Relaxed structures from a DFT study of AlH(CH3)F adsorbed on Al/Ir-terminated IrAl(110)

They can include metastable forms and reference structures, such as a clean host or a free molecule. Learned potentials proposed many of the starting structures, and made any amorphous part.

A slab (Al33CFH4Ir32), relaxed in rev-vdW-DF2 with the first 32 atoms held:
71
Lattice="10.4141 0 0 -3.4714 9.8185 0 0 0 25" pbc="T T F"
Ir 0.868 1.227 6
Al 3.471 1.227 6
Ir 6.075 1.227 6
Al 8.678 1.227 6
Al 0 3.682 6
Ir 2.603 3.682 6
Al 5.207 3.682 6
Ir 7.81 3.682 6
Ir -0.868 6.136 6
Al 1.736 6.136 6
Ir 4.339 6.136 6
Al 6.943 6.136 6
Al -1.736 8.591 6
Ir 0.868 8.591 6
Al 3.471 8.591 6
Ir 6.075 8.591 6
Al 0 0 8.126
Ir 2.603 0 8.126
Al 5.207 0 8.126
Ir 7.81 0 8.126
Ir -0.868 2.455 8.126
Al 1.736 2.455 8.126
Ir 4.339 2.455 8.126
Al 6.943 2.455 8.126
Al -1.736 4.909 8.126
Ir 0.868 4.909 8.126
Al 3.471 4.909 8.126
Ir 6.075 4.909 8.126
Ir -2.603 7.364 8.126
Al 0 7.364 8.126
Ir 2.603 7.364 8.126
Al 5.207 7.364 8.126
Ir 0.862 1.233 10.195
Ir 6.075 1.227 10.193
Ir 2.569 3.717 10.238
Ir 7.818 3.677 10.189
Ir -0.829 6.112 10.22
Ir 4.324 6.141 10.211
Ir 0.878 8.585 10.197
Ir 6.075 8.593 10.197
Al 3.467 1.226 10.254
Al 8.67 1.216 10.263
Al 0 3.678 10.301
Al 5.198 3.684 10.275
Al 1.741 6.131 10.332
Al 6.941 6.139 10.251
Al -1.736 8.59 10.271
Al 3.48 8.6 10.253
Ir 2.6 0.016 12.269
Ir 4.328 2.422 12.259
Ir 9.514 2.41 12.267
Ir 6.097 4.921 12.255
Ir 2.598 7.377 12.335
Ir 7.792 7.354 12.263
Ir 4.323 9.804 12.274
Al -0.038 7.41 12.44
Al 1.741 2.443 12.459
Al 6.915 2.446 12.505
Ir 0.813 4.881 12.519
Al 8.648 4.909 12.454
Al 5.191 7.353 12.534
Al 6.939 9.793 12.519
Al 1.726 9.803 12.556
Al 3.579 4.847 12.708
Al 2.014 6.26 14.454
F 3.406 5.091 14.597
H -0.126 3.502 14.682
C 0.418 4.46 14.671
H -0.238 5.189 15.169
H 1.291 4.268 15.322
H 1.606 6.866 15.856

A slab (Al33CFH4Ir32), relaxed in rev-vdW-DF2 with the first 32 atoms held:
71
Lattice="10.4141 0 0 -3.4714 9.8185 0 0 0 25" pbc="T T F"
Ir 0.868 1.227 6
Al 3.471 1.227 6
Ir 6.075 1.227 6
Al 8.678 1.227 6
Al 0 3.682 6
Ir 2.603 3.682 6
Al 5.207 3.682 6
Ir 7.81 3.682 6
Ir -0.868 6.136 6
Al 1.736 6.136 6
Ir 4.339 6.136 6
Al 6.943 6.136 6
Al -1.736 8.591 6
Ir 0.868 8.591 6
Al 3.471 8.591 6
Ir 6.075 8.591 6
Al 0 0 8.126
Ir 2.603 0 8.126
Al 5.207 0 8.126
Ir 7.81 0 8.126
Ir -0.868 2.455 8.126
Al 1.736 2.455 8.126
Ir 4.339 2.455 8.126
Al 6.943 2.455 8.126
Al -1.736 4.909 8.126
Ir 0.868 4.909 8.126
Al 3.471 4.909 8.126
Ir 6.075 4.909 8.126
Ir -2.603 7.364 8.126
Al 0 7.364 8.126
Ir 2.603 7.364 8.126
Al 5.207 7.364 8.126
Ir 0.866 1.229 10.197
Ir 6.084 1.226 10.197
Ir 2.596 3.685 10.197
Ir 7.81 3.681 10.194
Ir -0.863 6.131 10.193
Ir 4.307 6.168 10.231
Ir 0.906 8.565 10.217
Ir 6.063 8.597 10.211
Al 3.47 1.224 10.273
Al 8.686 1.237 10.259
Al -0.008 3.674 10.266
Al 5.2 3.684 10.253
Al 1.727 6.121 10.285
Al 6.932 6.139 10.28
Al -1.732 8.592 10.252
Al 3.488 8.6 10.311
Ir 7.8 0.009 12.344
Ir 9.531 2.445 12.276
Ir 4.334 2.478 12.269
Ir 0.838 4.875 12.275
Ir 6.056 4.875 12.26
Ir -2.576 7.381 12.259
Ir -0.893 9.805 12.266
Al 5.161 0.051 12.441
Ir 2.558 7.363 12.44
Al 1.732 2.431 12.515
Al 3.465 4.913 12.483
Al 8.648 4.906 12.502
Al -0.012 7.363 12.511
Al 6.918 9.807 12.537
Al 6.931 2.434 12.557
Al 5.317 7.303 12.719
H 2.485 7.029 14.043
Al 3.685 8.68 14.449
F 5.075 7.505 14.598
H 2.046 9.771 16.084
C 2.983 9.202 16.189
H 7.174 0.019 16.727
H 2.777 8.319 16.813

A slab (Al33CFH4Ir32), relaxed in rev-vdW-DF2 with the first 32 atoms held:
71
Lattice="10.4141 0 0 -3.4714 9.8185 0 0 0 25" pbc="T T F"
Ir 0.868 1.227 6
Al 3.471 1.227 6
Ir 6.075 1.227 6
Al 8.678 1.227 6
Al 0 3.682 6
Ir 2.603 3.682 6
Al 5.207 3.682 6
Ir 7.81 3.682 6
Ir -0.868 6.136 6
Al 1.736 6.136 6
Ir 4.339 6.136 6
Al 6.943 6.136 6
Al -1.736 8.591 6
Ir 0.868 8.591 6
Al 3.471 8.591 6
Ir 6.075 8.591 6
Al 0 0 8.126
Ir 2.603 0 8.126
Al 5.207 0 8.126
Ir 7.81 0 8.126
Ir -0.868 2.455 8.126
Al 1.736 2.455 8.126
Ir 4.339 2.455 8.126
Al 6.943 2.455 8.126
Al -1.736 4.909 8.126
Ir 0.868 4.909 8.126
Al 3.471 4.909 8.126
Ir 6.075 4.909 8.126
Ir -2.603 7.364 8.126
Al 0 7.364 8.126
Ir 2.603 7.364 8.126
Al 5.207 7.364 8.126
Ir 0.876 1.224 10.196
Al 3.481 1.24 10.247
Ir 6.074 1.228 10.198
Ir 2.603 3.683 10.193
Ir 7.805 3.687 10.195
Ir 4.348 6.131 10.19
Ir -0.899 6.17 10.238
Ir 0.851 8.595 10.216
Ir 6.112 8.566 10.221
Al 8.678 1.225 10.272
Al -0.005 3.679 10.255
Al 5.199 3.672 10.263
Al 1.732 6.137 10.274
Al 6.942 6.131 10.298
Al -1.735 8.589 10.326
Al 3.471 8.594 10.253
Ir 2.595 0.027 12.322
Ir 4.321 2.441 12.272
Ir -0.875 2.472 12.271
Ir 0.858 4.873 12.259
Ir 6.044 4.868 12.268
Ir 2.63 7.376 12.255
Ir 4.32 9.811 12.266
Al 10.378 0.052 12.457
Al 6.936 2.432 12.519
Al 3.448 4.901 12.501
Al 8.678 4.902 12.453
Al 5.178 7.364 12.469
Ir 7.748 7.355 12.492
Al 1.716 9.804 12.541
Al 1.721 2.441 12.57
Al 0.104 7.307 12.643
H -0.041 7.477 14.444
Al -1.331 8.616 14.395
H 6.979 6.009 14.716
C 7.501 6.975 14.676
H 6.864 7.694 15.213
H -2.008 6.783 15.296
F -1.628 9.326 15.874

A slab (Al33CFH4Ir32), relaxed in rev-vdW-DF2 with the first 32 atoms held:
71
Lattice="10.4141 0 0 -3.4714 9.8185 0 0 0 25" pbc="T T F"
Ir 0.868 1.227 6
Al 3.471 1.227 6
Ir 6.075 1.227 6
Al 8.678 1.227 6
Al 0 3.682 6
Ir 2.603 3.682 6
Al 5.207 3.682 6
Ir 7.81 3.682 6
Ir -0.868 6.136 6
Al 1.736 6.136 6
Ir 4.339 6.136 6
Al 6.943 6.136 6
Al -1.736 8.591 6
Ir 0.868 8.591 6
Al 3.471 8.591 6
Ir 6.075 8.591 6
Al 0 0 8.126
Ir 2.603 0 8.126
Al 5.207 0 8.126
Ir 7.81 0 8.126
Ir -0.868 2.455 8.126
Al 1.736 2.455 8.126
Ir 4.339 2.455 8.126
Al 6.943 2.455 8.126
Al -1.736 4.909 8.126
Ir 0.868 4.909 8.126
Al 3.471 4.909 8.126
Ir 6.075 4.909 8.126
Ir -2.603 7.364 8.126
Al 0 7.364 8.126
Ir 2.603 7.364 8.126
Al 5.207 7.364 8.126
Ir 0.868 1.226 10.204
Ir 6.077 1.225 10.19
Ir 2.593 3.691 10.216
Ir 7.813 3.68 10.194
Ir -0.854 6.125 10.189
Ir 4.341 6.135 10.209
Ir 0.868 8.593 10.195
Ir 6.074 8.59 10.198
Al 3.459 1.233 10.27
Al 8.678 1.221 10.267
Al 0.003 3.666 10.278
Al 5.201 3.689 10.267
Al 1.749 6.142 10.28
Al 6.951 6.141 10.262
Al -1.736 8.584 10.263
Al 3.477 8.594 10.266
Ir 4.336 2.456 12.248
Ir 7.805 0.001 12.276
Ir 9.543 2.431 12.267
Ir 0.867 4.915 12.31
Ir 6.095 4.921 12.263
Ir -2.599 7.363 12.27
Ir 2.62 7.388 12.267
Ir -0.881 9.808 12.269
Al 5.2 0.005 12.5
Al 6.941 2.453 12.486
Al -1.71 4.919 12.511
Al -0.004 7.346 12.499
Al 5.218 7.373 12.522
Al 6.937 9.806 12.524
Al 3.507 4.923 12.709
Al 1.731 2.417 12.775
H 3.348 4.827 14.479
F 1.753 2.736 14.638
Al 1.621 4.571 14.656
C 0.973 5.251 16.363
H 1.079 6.346 16.407
H -0.093 5.012 16.501
H 1.531 4.82 17.209

A slab (Al33CFH4Ir32), relaxed in rev-vdW-DF2 with the first 32 atoms held:
71
Lattice="10.4141 0 0 -3.4714 9.8185 0 0 0 25" pbc="T T F"
Ir 0.868 1.227 6
Al 3.471 1.227 6
Ir 6.075 1.227 6
Al 8.678 1.227 6
Al 0 3.682 6
Ir 2.603 3.682 6
Al 5.207 3.682 6
Ir 7.81 3.682 6
Ir -0.868 6.136 6
Al 1.736 6.136 6
Ir 4.339 6.136 6
Al 6.943 6.136 6
Al -1.736 8.591 6
Ir 0.868 8.591 6
Al 3.471 8.591 6
Ir 6.075 8.591 6
Al 0 0 8.126
Ir 2.603 0 8.126
Al 5.207 0 8.126
Ir 7.81 0 8.126
Ir -0.868 2.455 8.126
Al 1.736 2.455 8.126
Ir 4.339 2.455 8.126
Al 6.943 2.455 8.126
Al -1.736 4.909 8.126
Ir 0.868 4.909 8.126
Al 3.471 4.909 8.126
Ir 6.075 4.909 8.126
Ir -2.603 7.364 8.126
Al 0 7.364 8.126
Ir 2.603 7.364 8.126
Al 5.207 7.364 8.126
Ir 0.903 1.192 10.237
Ir 6.067 1.232 10.189
Ir 2.609 3.676 10.195
Ir 7.81 3.682 10.193
Ir -0.879 6.143 10.197
Ir 4.339 6.134 10.197
Ir 0.829 8.616 10.22
Ir 6.09 8.587 10.211
Al 3.471 1.231 10.301
Al 8.687 1.225 10.275
Al 0.005 3.684 10.254
Al 5.216 3.693 10.263
Al 1.736 6.137 10.271
Al 6.934 6.128 10.254
Al -1.742 8.596 10.332
Al 3.473 8.588 10.251
Ir -0.857 2.487 12.259
Ir 4.371 2.498 12.267
Ir 0.871 4.893 12.269
Ir 6.091 4.924 12.274
Ir -2.598 7.351 12.336
Ir 2.622 7.373 12.263
Ir 4.317 9.807 12.255
Al 0.038 7.318 12.441
Ir 2.659 0.028 12.519
Al 5.237 0 12.455
Al 1.73 2.466 12.458
Al 6.97 2.463 12.505
Al 3.476 4.934 12.519
Al 5.223 7.375 12.534
Al -1.726 4.925 12.556
Al 10.306 0.062 12.708
Al -2.013 8.469 14.454
F -3.405 9.637 14.598
C 3.047 0.455 14.67
H 3.597 1.41 14.68
H 0.227 9.543 15.174
H 2.173 0.655 15.317
H -1.606 7.865 15.857

A slab (Al33CFH4Ir32), relaxed in rev-vdW-DF2 with the first 32 atoms held:
71
Lattice="10.4141 0 0 -3.4714 9.8185 0 0 0 25" pbc="T T F"
Ir 0.868 1.227 6
Al 3.471 1.227 6
Ir 6.075 1.227 6
Al 8.678 1.227 6
Al 0 3.682 6
Ir 2.603 3.682 6
Al 5.207 3.682 6
Ir 7.81 3.682 6
Ir -0.868 6.136 6
Al 1.736 6.136 6
Ir 4.339 6.136 6
Al 6.943 6.136 6
Al -1.736 8.591 6
Ir 0.868 8.591 6
Al 3.471 8.591 6
Ir 6.075 8.591 6
Al 0 0 8.126
Ir 2.603 0 8.126
Al 5.207 0 8.126
Ir 7.81 0 8.126
Ir -0.868 2.455 8.126
Al 1.736 2.455 8.126
Ir 4.339 2.455 8.126
Al 6.943 2.455 8.126
Al -1.736 4.909 8.126
Ir 0.868 4.909 8.126
Al 3.471 4.909 8.126
Ir 6.075 4.909 8.126
Ir -2.603 7.364 8.126
Al 0 7.364 8.126
Ir 2.603 7.364 8.126
Al 5.207 7.364 8.126
Ir 0.9 1.196 10.231
Ir 6.07 1.232 10.193
Ir 2.611 3.679 10.197
Ir 7.811 3.682 10.194
Ir -0.877 6.137 10.197
Ir 4.341 6.135 10.197
Ir 0.829 8.617 10.217
Ir 6.087 8.585 10.211
Al 3.48 1.242 10.285
Al 8.689 1.224 10.28
Al 0.007 3.679 10.253
Al 5.215 3.69 10.267
Al 1.737 6.14 10.273
Al 6.935 6.127 10.258
Al -1.752 8.583 10.312
Al 3.468 8.59 10.252
Ir -0.849 2.488 12.26
Ir 4.369 2.489 12.275
Ir 0.873 4.886 12.269
Ir 6.09 4.919 12.276
Ir -2.594 7.354 12.344
Ir 2.628 7.377 12.266
Ir 4.312 9.801 12.259
Ir 2.649 0.001 12.44
Al 0.046 7.312 12.441
Al 5.219 0 12.511
Al 1.743 2.451 12.483
Al 6.973 2.457 12.502
Al 3.475 4.932 12.515
Al 5.232 7.375 12.537
Al -1.724 4.929 12.557
Al 10.303 0.061 12.719
H 2.724 0.33 14.045
Al -1.95 8.501 14.447
F -3.34 9.677 14.598
H -0.313 7.41 16.084
C -1.255 7.971 16.187
H -1.972 7.323 16.715
H -1.059 8.85 16.822

A slab (Al33CFH4Ir32), relaxed in rev-vdW-DF2 with the first 32 atoms held:
71
Lattice="10.4141 0 0 -3.4714 9.8185 0 0 0 25" pbc="T T F"
Ir 0.868 1.227 6
Al 3.471 1.227 6
Ir 6.075 1.227 6
Al 8.678 1.227 6
Al 0 3.682 6
Ir 2.603 3.682 6
Al 5.207 3.682 6
Ir 7.81 3.682 6
Ir -0.868 6.136 6
Al 1.736 6.136 6
Ir 4.339 6.136 6
Al 6.943 6.136 6
Al -1.736 8.591 6
Ir 0.868 8.591 6
Al 3.471 8.591 6
Ir 6.075 8.591 6
Al 0 0 8.126
Ir 2.603 0 8.126
Al 5.207 0 8.126
Ir 7.81 0 8.126
Ir -0.868 2.455 8.126
Al 1.736 2.455 8.126
Ir 4.339 2.455 8.126
Al 6.943 2.455 8.126
Al -1.736 4.909 8.126
Ir 0.868 4.909 8.126
Al 3.471 4.909 8.126
Ir 6.075 4.909 8.126
Ir -2.603 7.364 8.126
Al 0 7.364 8.126
Ir 2.603 7.364 8.126
Al 5.207 7.364 8.126
Ir 0.86 1.23 10.197
Ir 6.075 1.227 10.194
Ir 2.571 3.713 10.231
Ir 7.816 3.677 10.193
Ir -0.829 6.11 10.217
Ir 4.327 6.143 10.212
Ir 0.877 8.59 10.197
Ir 6.073 8.593 10.197
Al 3.464 1.23 10.253
Al 8.671 1.219 10.267
Al -0.009 3.667 10.286
Al 5.197 3.685 10.28
Al 1.752 6.145 10.312
Al 6.946 6.138 10.252
Al -1.737 8.588 10.273
Al 3.479 8.601 10.259
Ir 2.598 0.024 12.269
Ir 4.321 2.42 12.26
Ir 9.516 2.421 12.275
Ir 6.103 4.926 12.259
Ir 2.594 7.374 12.344
Ir 7.786 7.351 12.266
Ir 4.324 9.809 12.276
Ir 0.823 4.908 12.441
Al -0.046 7.415 12.44
Al 1.729 2.458 12.484
Al 6.912 2.452 12.502
Al 8.667 4.909 12.511
Al 5.182 7.353 12.537
Al 6.939 9.795 12.515
Al 1.724 9.798 12.557
Al 3.582 4.848 12.718
H 0.743 4.582 14.046
Al 1.952 6.226 14.448
F 3.341 5.049 14.598
H 0.33 7.339 16.084
C 1.258 6.756 16.188
H 1.986 7.38 16.728
H 1.038 5.875 16.811
